Relaxed point defects in BeCMg (P4/nmm)

Each is one defect in a periodic cell, named by the atoms that it adds and removes. Nearby atoms may have rearranged, and its site needn't be the most stable one. Unless it was free, the lattice is the bulk crystal's, which may come from another functional.

Mg in place of one C atom (Be32C31Mg33, charge -2), relaxed in r2SCAN:
96
Lattice="6.3976 6.3976 -5.3128 6.3976 -6.3976 -5.3128 -6.3976 6.3976 -5.3128" pbc="T T T"
Mg 5.499 5.499 -14.087
Mg 3.998 4.003 -12.452
Mg 4.079 7.198 -12.452
Mg 7.193 4.078 -12.448
C 2.448 2.453 -11.809
C 5.621 2.418 -11.736
C 8.766 2.417 -11.738
C 2.414 5.626 -11.737
C 2.413 8.771 -11.737
C 5.572 5.576 -11.552
Be 2.549 0.798 -10.711
Be 11.839 0.798 -10.709
Be 4.024 2.394 -10.665
Be 10.362 2.394 -10.665
Be 0.792 2.555 -10.711
Be 2.39 4.029 -10.665
Be 2.389 10.367 -10.665
Be 0.792 11.844 -10.712
Be 5.636 0.8 -10.642
Be 8.751 0.801 -10.643
Be 7.192 2.415 -10.638
Be 5.589 3.997 -10.585
Be 0.795 5.641 -10.642
Be 3.991 5.595 -10.585
Be 2.411 7.198 -10.642
Be 0.795 8.756 -10.643
Be 7.192 5.571 -10.527
Be 5.566 7.197 -10.526
C 4.119 0.802 -9.646
C 10.266 0.802 -9.644
C 0.797 4.124 -9.647
C 0.797 10.272 -9.644
C 7.193 0.799 -9.533
C 3.973 3.978 -9.525
C 7.193 3.96 -9.494
C 0.792 7.198 -9.533
C 3.954 7.198 -9.494
Mg 0.795 0.799 -9.308
Mg 2.488 -0.899 -8.775
Mg 5.578 -0.754 -8.79
Mg 8.807 -0.754 -8.792
Mg 5.577 2.353 -8.788
Mg 8.807 2.354 -8.79
Mg -0.902 2.497 -8.774
Mg 2.494 2.499 -8.774
Mg -0.76 5.583 -8.791
Mg 2.348 5.584 -8.79
Mg -0.76 8.812 -8.792
Mg 2.348 8.811 -8.791
Mg 5.582 5.587 -8.749
Mg 7.194 -2.341 -7.199
Mg 7.194 0.8 -7.167
Mg 7.194 3.943 -7.198
Mg -2.346 7.198 -7.198
Mg 0.795 7.199 -7.167
Mg 3.939 7.199 -7.198
Mg 3.993 -2.397 -7.14
Mg 3.913 0.8 -7.137
Mg 0.796 3.919 -7.136
Mg -2.401 3.999 -7.14
Mg 3.993 4 -7.141
Mg 0.794 0.8 -6.929
C 5.543 -3.947 -6.496
C -3.951 5.547 -6.496
C 5.544 5.549 -6.495
C 5.575 -0.772 -6.425
C 5.577 2.374 -6.425
C -0.777 5.581 -6.424
C 2.368 5.582 -6.425
C 2.417 -0.821 -6.242
C -0.826 2.422 -6.241
C 2.416 2.421 -6.244
Be 5.601 -2.369 -5.355
Be 5.601 3.97 -5.355
Be -2.375 5.605 -5.353
Be 3.966 5.606 -5.352
Be 2.402 -2.399 -5.274
Be 3.994 -0.803 -5.273
Be 5.578 0.8 -5.327
Be -2.405 2.406 -5.274
Be 3.993 2.406 -5.275
Be -0.808 4 -5.273
Be 2.401 3.998 -5.275
Be 0.794 5.584 -5.326
Be 2.423 0.8 -5.217
Be 0.794 2.428 -5.216
C 4.015 -2.418 -4.217
C 0.795 0.8 -4.16
C 4.031 0.801 -4.182
C -2.425 4.021 -4.215
C 0.795 4.037 -4.182
C 4.014 4.019 -4.22
Mg 2.405 -0.809 -3.437
Mg -0.816 2.411 -3.437
Mg 2.406 2.41 -3.437
Mg 0.796 0.802 -1.753

Mg in place of one C atom (Be32C31Mg33, charge +3, atomic moments summing to 0.5 μB), loosely relaxed in r2SCAN:
96
Lattice="6.3976 6.3976 -5.3128 6.3976 -6.3976 -5.3128 -6.3976 6.3976 -5.3128" pbc="T T T"
Mg 5.446 5.446 -14.023
Mg 3.977 3.977 -12.436
Mg 7.198 4.046 -12.433
Mg 4.047 7.198 -12.433
C 2.404 2.404 -11.757
C 5.596 2.389 -11.71
C 8.801 2.39 -11.711
C 2.39 5.596 -11.71
C 5.581 5.58 -11.654
C 2.39 8.8 -11.71
Be 2.558 0.8 -10.831
Be 11.84 0.8 -10.826
Be 0.8 2.557 -10.83
Be 0.8 11.84 -10.826
Be 5.631 0.8 -10.695
Be 8.767 0.8 -10.695
Be 0.8 5.63 -10.695
Be 0.8 8.766 -10.695
Be 4.008 2.401 -10.639
Be 7.198 2.405 -10.625
Be 10.389 2.4 -10.638
Be 2.401 4.007 -10.639
Be 5.595 3.994 -10.61
Be 3.994 5.595 -10.61
Be 7.197 5.557 -10.556
Be 2.405 7.198 -10.625
Be 5.558 7.197 -10.556
Be 2.401 10.389 -10.639
C 3.919 0.8 -9.525
C 7.198 0.8 -9.543
C 10.474 0.8 -9.527
C 0.8 3.919 -9.525
C 3.995 3.995 -9.543
C 7.198 3.98 -9.528
C 0.8 7.198 -9.543
C 3.98 7.198 -9.528
C 0.801 10.474 -9.526
Mg 0.806 0.804 -9.346
Mg 5.587 -0.788 -8.797
Mg 8.811 -0.787 -8.797
Mg 5.587 2.388 -8.797
Mg 8.809 2.387 -8.796
Mg -0.787 5.586 -8.797
Mg 2.388 5.587 -8.797
Mg 5.589 5.589 -8.781
Mg -0.786 8.81 -8.797
Mg 2.387 8.808 -8.796
Mg 2.555 -0.955 -8.71
Mg -0.954 2.554 -8.711
Mg 2.556 2.556 -8.71
Mg 7.2 -2.301 -7.25
Mg -2.3 7.199 -7.251
Mg 7.198 0.801 -7.187
Mg 7.199 3.905 -7.248
Mg 0.801 7.198 -7.187
Mg 3.905 7.199 -7.248
Mg 4.024 -2.422 -7.123
Mg 3.952 0.801 -7.122
Mg -2.421 4.023 -7.123
Mg 0.801 3.952 -7.121
Mg 4.025 4.024 -7.121
Mg 0.8 0.8 -6.839
C 5.595 -3.994 -6.441
C 5.61 -0.803 -6.399
C 5.61 2.404 -6.399
C -3.994 5.594 -6.442
C -0.802 5.609 -6.399
C 2.404 5.609 -6.399
C 5.595 5.595 -6.439
C 2.419 -0.817 -6.344
C -0.817 2.419 -6.343
C 2.419 2.419 -6.345
Be 2.404 -2.404 -5.298
Be 5.599 -2.39 -5.326
Be 4.003 -0.802 -5.298
Be 5.594 0.8 -5.313
Be -2.404 2.404 -5.298
Be 4.004 2.404 -5.298
Be -0.802 4.003 -5.298
Be 2.404 4.003 -5.298
Be 5.6 3.991 -5.326
Be -2.389 5.598 -5.326
Be 0.801 5.594 -5.312
Be 3.991 5.599 -5.326
Be 2.443 0.8 -5.245
Be 0.8 2.442 -5.244
C 4.004 -2.402 -4.231
C 0.8 0.8 -4.212
C 4.017 0.8 -4.217
C -2.402 4.003 -4.23
C 0.801 4.017 -4.216
C 4.004 4.004 -4.23
Mg 2.408 -0.808 -3.468
Mg -0.808 2.408 -3.467
Mg 2.408 2.408 -3.468
Mg 0.801 0.8 -1.873

Mg in place of one C atom (Be32C31Mg33, charge +1, atomic moments summing to 0.5 μB), loosely relaxed in r2SCAN:
96
Lattice="6.3976 6.3976 -5.3128 6.3976 -6.3976 -5.3128 -6.3976 6.3976 -5.3128" pbc="T T T"
Mg 5.449 5.527 -14.035
Mg 3.988 3.994 -12.444
Mg 7.198 4.087 -12.448
Mg 4.033 7.198 -12.407
C 2.423 2.431 -11.802
C 5.611 2.405 -11.732
C 8.789 2.404 -11.733
C 2.388 5.604 -11.699
C 2.387 8.794 -11.7
C 5.566 5.577 -11.606
Be 0.805 2.522 -10.862
Be 0.796 11.876 -10.859
Be 2.547 0.803 -10.808
Be 11.854 0.796 -10.805
Be 5.628 0.8 -10.669
Be 8.769 0.8 -10.669
Be 4.025 2.394 -10.658
Be 10.374 2.391 -10.656
Be 0.8 5.621 -10.689
Be 0.8 8.776 -10.689
Be 7.199 2.412 -10.646
Be 2.4 3.983 -10.642
Be 5.591 3.996 -10.605
Be 3.991 5.585 -10.59
Be 2.399 7.198 -10.602
Be 7.198 5.568 -10.542
Be 5.561 7.197 -10.548
C 4.04 0.801 -9.591
C 10.357 0.8 -9.587
C 7.199 0.799 -9.547
C 0.8 3.891 -9.541
C 3.982 3.974 -9.533
C 7.199 3.972 -9.521
C 0.799 7.198 -9.529
C 3.967 7.199 -9.51
C 0.8 10.501 -9.541
Mg 0.805 0.803 -9.36
Mg 5.591 -0.767 -8.807
Mg 8.805 -0.768 -8.807
Mg 5.593 2.367 -8.805
Mg 8.804 2.368 -8.807
Mg -0.778 5.564 -8.788
Mg 2.378 5.566 -8.786
Mg 5.581 5.581 -8.775
Mg -0.777 8.831 -8.788
Mg 2.377 8.831 -8.786
Mg 2.548 -0.871 -8.722
Mg -0.95 2.471 -8.72
Mg 2.55 2.473 -8.723
Mg 7.2 -2.308 -7.243
Mg 7.198 0.801 -7.175
Mg 7.199 3.912 -7.241
Mg -2.309 7.2 -7.238
Mg 0.801 7.199 -7.184
Mg 3.914 7.199 -7.235
Mg 4.016 -2.405 -7.129
Mg 3.966 0.801 -7.097
Mg 0.8 3.912 -7.136
Mg -2.412 4.006 -7.13
Mg 4.016 4.007 -7.13
Mg 0.8 0.799 -6.888
C 5.579 -3.97 -6.484
C -3.977 5.569 -6.486
C 5.577 5.57 -6.483
C 5.612 -0.796 -6.389
C 5.611 2.396 -6.389
C -0.79 5.594 -6.421
C 2.39 5.594 -6.421
C 2.434 -0.82 -6.296
C -0.832 2.422 -6.294
C 2.434 2.422 -6.297
Be 2.41 -2.402 -5.295
Be 5.604 -2.417 -5.327
Be 4.006 -0.812 -5.28
Be 5.6 0.8 -5.289
Be -2.407 2.414 -5.279
Be 4.006 2.413 -5.28
Be -4.001 4.018 -5.327
Be -0.807 4.002 -5.294
Be 2.409 4.001 -5.294
Be 5.602 4.016 -5.329
Be -2.375 5.607 -5.345
Be 0.8 5.587 -5.334
Be 3.975 5.605 -5.346
Be 2.44 0.8 -5.237
Be 0.8 2.431 -5.231
C 4.015 -2.423 -4.222
C 0.8 0.8 -4.192
C 4.03 0.8 -4.199
C -2.415 4.024 -4.221
C 0.8 4.025 -4.209
C 4.016 4.024 -4.223
Mg 2.417 -0.816 -3.463
Mg -0.816 2.415 -3.462
Mg 2.417 2.417 -3.464
Mg 0.803 0.801 -1.862

Mg in place of one C atom (Be32C31Mg33, charge -1, atomic moments summing to 0.5 μB), loosely relaxed in r2SCAN:
96
Lattice="6.3976 6.3976 -5.3128 6.3976 -6.3976 -5.3128 -6.3976 6.3976 -5.3128" pbc="T T T"
Mg 5.468 5.539 -14.074
Mg 3.993 4.005 -12.451
Mg 7.193 4.09 -12.457
Mg 4.048 7.197 -12.424
C 2.441 2.46 -11.811
C 5.621 2.418 -11.742
C 8.774 2.417 -11.743
C 2.399 5.62 -11.713
C 2.397 8.784 -11.714
C 5.566 5.578 -11.572
Be 0.826 2.538 -10.775
Be 0.761 11.86 -10.773
Be 2.555 0.829 -10.727
Be 11.835 0.768 -10.725
Be 4.036 2.398 -10.669
Be 10.362 2.385 -10.665
Be 2.398 4.013 -10.653
Be 5.637 0.801 -10.648
Be 8.748 0.801 -10.648
Be 7.194 2.416 -10.646
Be 5.59 3.997 -10.592
Be 0.795 5.621 -10.648
Be 3.989 5.591 -10.581
Be 2.399 7.199 -10.615
Be 0.795 8.776 -10.648
Be 2.384 10.396 -10.648
Be 7.193 5.571 -10.534
Be 5.563 7.198 -10.534
C 4.118 0.805 -9.642
C 10.267 0.799 -9.638
C 0.799 4.038 -9.589
C 0.794 10.357 -9.588
C 7.192 0.799 -9.537
C 3.976 3.973 -9.528
C 7.195 3.964 -9.504
C 0.794 7.198 -9.529
C 3.957 7.2 -9.494
Mg 0.797 0.8 -9.336
Mg 2.52 -0.859 -8.758
Mg 5.582 -0.752 -8.798
Mg 8.8 -0.753 -8.8
Mg 5.583 2.352 -8.796
Mg 8.802 2.354 -8.798
Mg -0.934 2.454 -8.758
Mg 2.519 2.462 -8.762
Mg -0.772 5.571 -8.785
Mg 2.358 5.573 -8.783
Mg 5.577 5.58 -8.757
Mg -0.769 8.823 -8.785
Mg 2.361 8.824 -8.783
Mg 7.195 -2.327 -7.212
Mg 7.194 0.801 -7.156
Mg 7.193 3.93 -7.211
Mg -2.336 7.201 -7.207
Mg 0.795 7.199 -7.175
Mg 3.929 7.197 -7.206
Mg 4.006 -2.399 -7.131
Mg 3.939 0.801 -7.112
Mg 0.795 3.908 -7.145
Mg -2.412 3.999 -7.132
Mg 4 3.996 -7.14
Mg 0.795 0.8 -6.919
C 5.571 -3.961 -6.477
C 5.549 5.542 -6.495
C -3.979 5.56 -6.479
C 5.591 -0.786 -6.402
C 5.59 2.38 -6.402
C -0.785 5.582 -6.431
C 2.368 5.582 -6.43
C 2.425 -0.82 -6.26
C -0.834 2.422 -6.259
C 2.422 2.42 -6.262
Be -2.374 5.614 -5.354
Be 3.953 5.602 -5.357
Be 2.405 -2.401 -5.28
Be 5.606 -2.399 -5.335
Be 3.999 -0.811 -5.269
Be 5.589 0.799 -5.303
Be -2.41 2.413 -5.268
Be 3.996 2.409 -5.271
Be -0.812 4.002 -5.279
Be 2.4 3.999 -5.282
Be 5.592 3.987 -5.341
Be 0.793 5.583 -5.334
Be 2.426 0.799 -5.223
Be 0.793 2.428 -5.222
C 4.015 -2.427 -4.215
C 0.795 0.8 -4.166
C 4.029 0.799 -4.183
C -2.424 4.029 -4.213
C 0.794 4.033 -4.193
C 4.011 4.025 -4.221
Mg 2.406 -0.813 -3.443
Mg -0.815 2.413 -3.442
Mg 2.409 2.418 -3.446
Mg 0.797 0.801 -1.779

Be in place of one C atom (Be33C31Mg32, charge -2), loosely relaxed in r2SCAN:
96
Lattice="6.3976 6.3976 -5.3128 6.3976 -6.3976 -5.3128 -6.3976 6.3976 -5.3128" pbc="T T T"
Mg 5.605 5.605 -14.098
Mg 4.008 4.007 -12.472
Mg 7.2 4.031 -12.462
Mg 4.032 7.197 -12.462
C 2.442 2.442 -11.791
C 5.62 2.412 -11.731
C 8.779 2.412 -11.731
C 2.412 5.619 -11.731
C 2.411 8.777 -11.731
C 5.582 5.58 -11.631
Be 2.455 0.799 -10.638
Be 5.622 0.801 -10.634
Be 8.777 0.801 -10.635
Be 11.944 0.8 -10.639
Be 4.009 2.397 -10.648
Be 7.198 2.408 -10.635
Be 10.387 2.398 -10.647
Be 0.799 2.455 -10.638
Be 2.397 4.009 -10.649
Be 5.593 3.997 -10.607
Be 0.8 5.62 -10.634
Be 3.998 5.592 -10.608
Be 7.198 5.595 -10.59
Be 2.408 7.197 -10.635
Be 5.595 7.197 -10.591
Be 0.8 8.775 -10.634
Be 2.398 10.387 -10.649
Be 0.8 11.944 -10.638
C 4.092 0.8 -9.603
C 10.305 0.801 -9.599
C 0.801 4.091 -9.603
C 0.801 10.305 -9.6
Be 0.8 0.8 -9.458
C 7.199 0.8 -9.539
C 3.977 3.977 -9.532
C 7.198 3.981 -9.517
C 0.799 7.197 -9.539
C 3.98 7.198 -9.518
Mg 2.393 -0.795 -8.784
Mg 5.589 -0.778 -8.793
Mg 8.807 -0.778 -8.794
Mg -0.795 2.394 -8.785
Mg 2.394 2.394 -8.785
Mg 5.588 2.378 -8.794
Mg 8.807 2.379 -8.794
Mg -0.778 5.588 -8.794
Mg 2.378 5.588 -8.792
Mg 5.593 5.594 -8.767
Mg -0.777 8.806 -8.794
Mg 2.377 8.806 -8.793
Mg 3.991 -2.389 -7.16
Mg 7.199 -2.387 -7.165
Mg 7.199 0.799 -7.162
Mg -2.389 3.991 -7.16
Mg 3.993 3.993 -7.161
Mg 7.199 3.99 -7.165
Mg -2.387 7.199 -7.164
Mg 0.803 7.2 -7.163
Mg 3.99 7.198 -7.164
Mg 0.801 0.8 -7.114
Mg 3.968 0.8 -7.148
Mg 0.802 3.968 -7.149
C 5.557 -3.955 -6.478
C -3.955 5.557 -6.477
C 5.559 5.559 -6.476
C 5.587 -0.779 -6.419
C 5.589 2.381 -6.419
C -0.777 5.588 -6.419
C 2.381 5.588 -6.418
C 2.418 -0.815 -6.32
C -0.815 2.417 -6.32
C 2.418 2.417 -6.321
Be 2.408 -2.399 -5.296
Be 5.602 -2.389 -5.336
Be 4 -0.804 -5.296
Be 2.405 0.8 -5.278
Be 5.592 0.8 -5.323
Be -2.399 2.406 -5.297
Be 0.8 2.404 -5.279
Be 4 2.407 -5.296
Be -0.804 4 -5.297
Be 2.408 3.999 -5.297
Be 5.603 3.99 -5.336
Be -2.389 5.602 -5.337
Be 0.801 5.592 -5.321
Be 3.99 5.602 -5.336
C 4.02 -2.418 -4.221
C 0.8 0.8 -4.195
C 4.017 0.8 -4.205
C -2.419 4.02 -4.221
C 0.8 4.017 -4.206
C 4.021 4.02 -4.222
Mg 2.404 -0.803 -3.455
Mg -0.803 2.403 -3.456
Mg 2.404 2.404 -3.455
Mg 0.801 0.802 -1.751

One C vacancy (Be72C71Mg72, charge +2), relaxed in r2SCAN:
215
Lattice="-9.5964 -9.5964 0 9.5964 -9.5964 0 0 -9.5964 10.6256" pbc="T T T"
Be -4 -15.19 0.008
Be -0.808 -15.181 0.004
Be 2.408 -15.181 0.002
Be -5.594 -13.596 0.01
Be -2.403 -13.593 0.01
Be 4.002 -13.593 0.01
Be -3.996 -11.999 0.008
Be -0.801 -11.998 0.009
Be 2.401 -11.997 0.009
Be 5.596 -11.999 0.008
Be -5.586 -10.404 0.003
Be -2.401 -10.398 0.011
Be 0.8 -10.398 0.004
Be 4.001 -10.398 0.011
Be 7.183 -10.405 0.006
Be -0.8 -8.797 0.007
Be 2.401 -8.797 0.006
Be -5.586 -7.189 0.003
Be -2.401 -7.196 0.011
Be 0.8 -7.196 0.005
Be 4.001 -7.196 0.011
Be 7.183 -7.188 0.007
Be -3.996 -5.594 0.008
Be -0.801 -5.596 0.009
Be 2.401 -5.596 0.009
Be -2.403 -4.001 0.01
Be -0.808 -2.412 0.004
Be 2.408 -2.412 0.003
C -2.401 -15.191 1.099
C 0.799 -15.24 1.112
C 4 -15.193 1.097
C -5.596 -11.997 1.098
C -2.401 -11.997 1.096
C 0.8 -12.016 1.1
C 4 -11.998 1.096
C 7.195 -11.998 1.099
C -5.646 -8.796 1.102
C -2.421 -8.797 1.099
C 0.8 -8.797 1.102
C 4.019 -8.797 1.099
C 7.245 -8.796 1.113
C -2.401 -5.596 1.096
C 0.8 -5.577 1.1
C 3.999 -5.596 1.096
C 0.799 -2.353 1.112
Mg -4.006 -16.785 1.859
Mg -0.849 -16.742 1.858
Mg 2.449 -16.742 1.856
Mg -7.191 -13.6 1.858
Mg -3.999 -13.594 1.852
Mg -0.806 -13.589 1.859
Mg 2.405 -13.589 1.858
Mg 5.598 -13.595 1.852
Mg -7.147 -10.447 1.856
Mg -3.993 -10.403 1.858
Mg -0.801 -10.399 1.853
Mg 2.402 -10.398 1.853
Mg 5.591 -10.404 1.859
Mg 8.747 -10.447 1.858
Mg -3.993 -7.19 1.857
Mg -0.801 -7.194 1.853
Mg 2.401 -7.195 1.853
Mg -0.806 -4.005 1.859
Mg -2.386 -18.393 3.485
Mg -5.599 -15.196 3.482
Mg -2.412 -15.181 3.493
Mg 0.801 -15.205 3.486
Mg 4.012 -15.181 3.492
Mg -8.796 -11.984 3.486
Mg -5.584 -12.009 3.492
Mg -2.397 -11.993 3.48
Mg 0.801 -11.998 3.48
Mg 3.997 -11.994 3.481
Mg 7.185 -12.008 3.493
Mg -5.608 -8.796 3.487
Mg -2.401 -8.797 3.478
Mg 0.8 -8.797 3.476
Mg 4.001 -8.796 3.481
Mg -2.397 -5.601 3.48
Mg 0.801 -5.596 3.48
Mg 0.801 -18.393 3.559
C -0.795 -19.987 4.223
C 2.395 -19.988 4.229
C -3.998 -16.793 4.229
C -0.795 -16.798 4.223
C 2.395 -16.797 4.229
C 5.597 -16.793 4.227
C -7.196 -13.594 4.228
C -3.998 -13.595 4.23
C -0.8 -13.595 4.228
C 2.401 -13.595 4.228
C 5.598 -13.594 4.23
C 8.797 -13.594 4.228
C -3.999 -10.396 4.227
C -0.799 -10.396 4.227
C 2.4 -10.396 4.229
C 5.598 -10.397 4.229
C -0.799 -7.197 4.227
C 2.4 -7.197 4.229
Be 0.799 -23.19 5.319
Be -0.798 -21.597 5.318
Be -2.406 -19.991 5.32
Be 0.799 -20 5.341
Be 4.003 -19.991 5.32
Be -3.996 -18.393 5.317
Be -0.808 -18.393 5.337
Be 2.407 -18.393 5.339
Be 5.598 -18.393 5.317
Be -5.598 -16.794 5.321
Be -2.406 -16.795 5.32
Be 0.799 -16.785 5.341
Be 4.003 -16.794 5.32
Be 7.198 -16.794 5.319
Be -7.197 -15.194 5.319
Be -4 -15.193 5.319
Be -0.798 -15.189 5.318
Be 2.399 -15.189 5.318
Be 5.601 -15.193 5.318
Be 8.798 -15.195 5.318
Be -5.597 -13.597 5.321
Be -2.4 -13.592 5.321
Be 0.799 -13.596 5.319
Be 3.999 -13.593 5.321
Be 7.196 -13.597 5.321
Be -7.198 -12 5.318
Be -3.996 -11.996 5.318
Be -0.799 -11.995 5.318
Be 2.399 -11.995 5.319
Be 5.596 -11.996 5.319
Be -2.399 -10.396 5.319
Be 0.8 -10.395 5.316
Be 3.998 -10.396 5.321
Be -0.798 -8.797 5.314
Be 2.399 -8.797 5.314
Be 0.799 -7.198 5.316
C -2.398 -21.59 6.409
C 0.799 -21.59 6.412
C -5.596 -18.393 6.419
C -2.397 -18.393 6.412
C 0.799 -18.393 6.417
C 3.998 -18.393 6.413
C -8.797 -15.192 6.417
C -5.598 -15.194 6.418
C -2.398 -15.196 6.409
C 0.799 -15.196 6.413
C 3.997 -15.195 6.41
C 7.197 -15.195 6.414
C -5.599 -11.994 6.41
C -2.399 -11.994 6.414
C 0.799 -11.998 6.417
C 3.998 -11.996 6.419
C -2.4 -8.797 6.414
C 0.799 -8.797 6.417
Mg -0.811 -23.184 7.15
Mg 5.591 -20.003 7.15
Mg 5.591 -16.782 7.15
Mg 8.799 -16.797 7.149
Mg -0.797 -10.392 7.149
Mg 2.41 -23.184 7.15
Mg -3.992 -20.003 7.151
Mg -0.805 -19.997 7.167
Mg 2.404 -19.997 7.168
Mg -7.202 -16.797 7.15
Mg -3.992 -16.782 7.151
Mg -0.805 -16.788 7.167
Mg 2.404 -16.788 7.168
Mg -3.999 -13.594 7.154
Mg -0.811 -13.601 7.15
Mg 2.41 -13.602 7.151
Mg 5.598 -13.595 7.154
Mg 2.394 -10.392 7.151
Mg 0.8 -24.737 8.746
Mg -5.543 -18.393 8.747
Mg 7.141 -18.393 8.748
Mg 0.8 -12.049 8.747
Mg -2.399 -21.592 8.791
Mg 0.8 -21.583 8.785
Mg 3.999 -21.592 8.791
Mg -2.389 -18.393 8.786
Mg 0.799 -18.393 8.788
Mg 3.991 -18.393 8.786
Mg -5.582 -15.179 8.779
Mg -2.398 -15.194 8.791
Mg 0.8 -15.203 8.784
Mg 4 -15.194 8.791
Mg 7.182 -15.178 8.781
Mg -2.415 -12.012 8.781
Mg 4.014 -12.011 8.779
Mg 0.799 -8.796 8.788
C -3.997 -23.191 9.536
C -0.795 -23.205 9.539
C 2.396 -23.205 9.539
C -4.012 -19.99 9.537
C -0.802 -19.996 9.544
C 2.403 -19.996 9.543
C 5.613 -19.989 9.541
C -4.012 -16.796 9.537
C -0.802 -16.79 9.544
C 2.403 -16.79 9.543
C 5.613 -16.797 9.541
C -3.997 -13.595 9.536
C -0.795 -13.58 9.539
C 2.396 -13.581 9.539
C -0.778 -26.41 9.572
C -7.219 -19.974 9.569
C -7.219 -16.812 9.569
C -0.778 -10.376 9.572
Be 0.801 -26.292 10.549
Be -7.1 -18.393 10.547
Be 8.7 -18.393 10.548
Be 0.801 -10.494 10.549
Be 0.8 -23.183 10.616
Be -3.99 -18.393 10.617
Be 5.591 -18.393 10.62
Be 0.8 -13.603 10.616
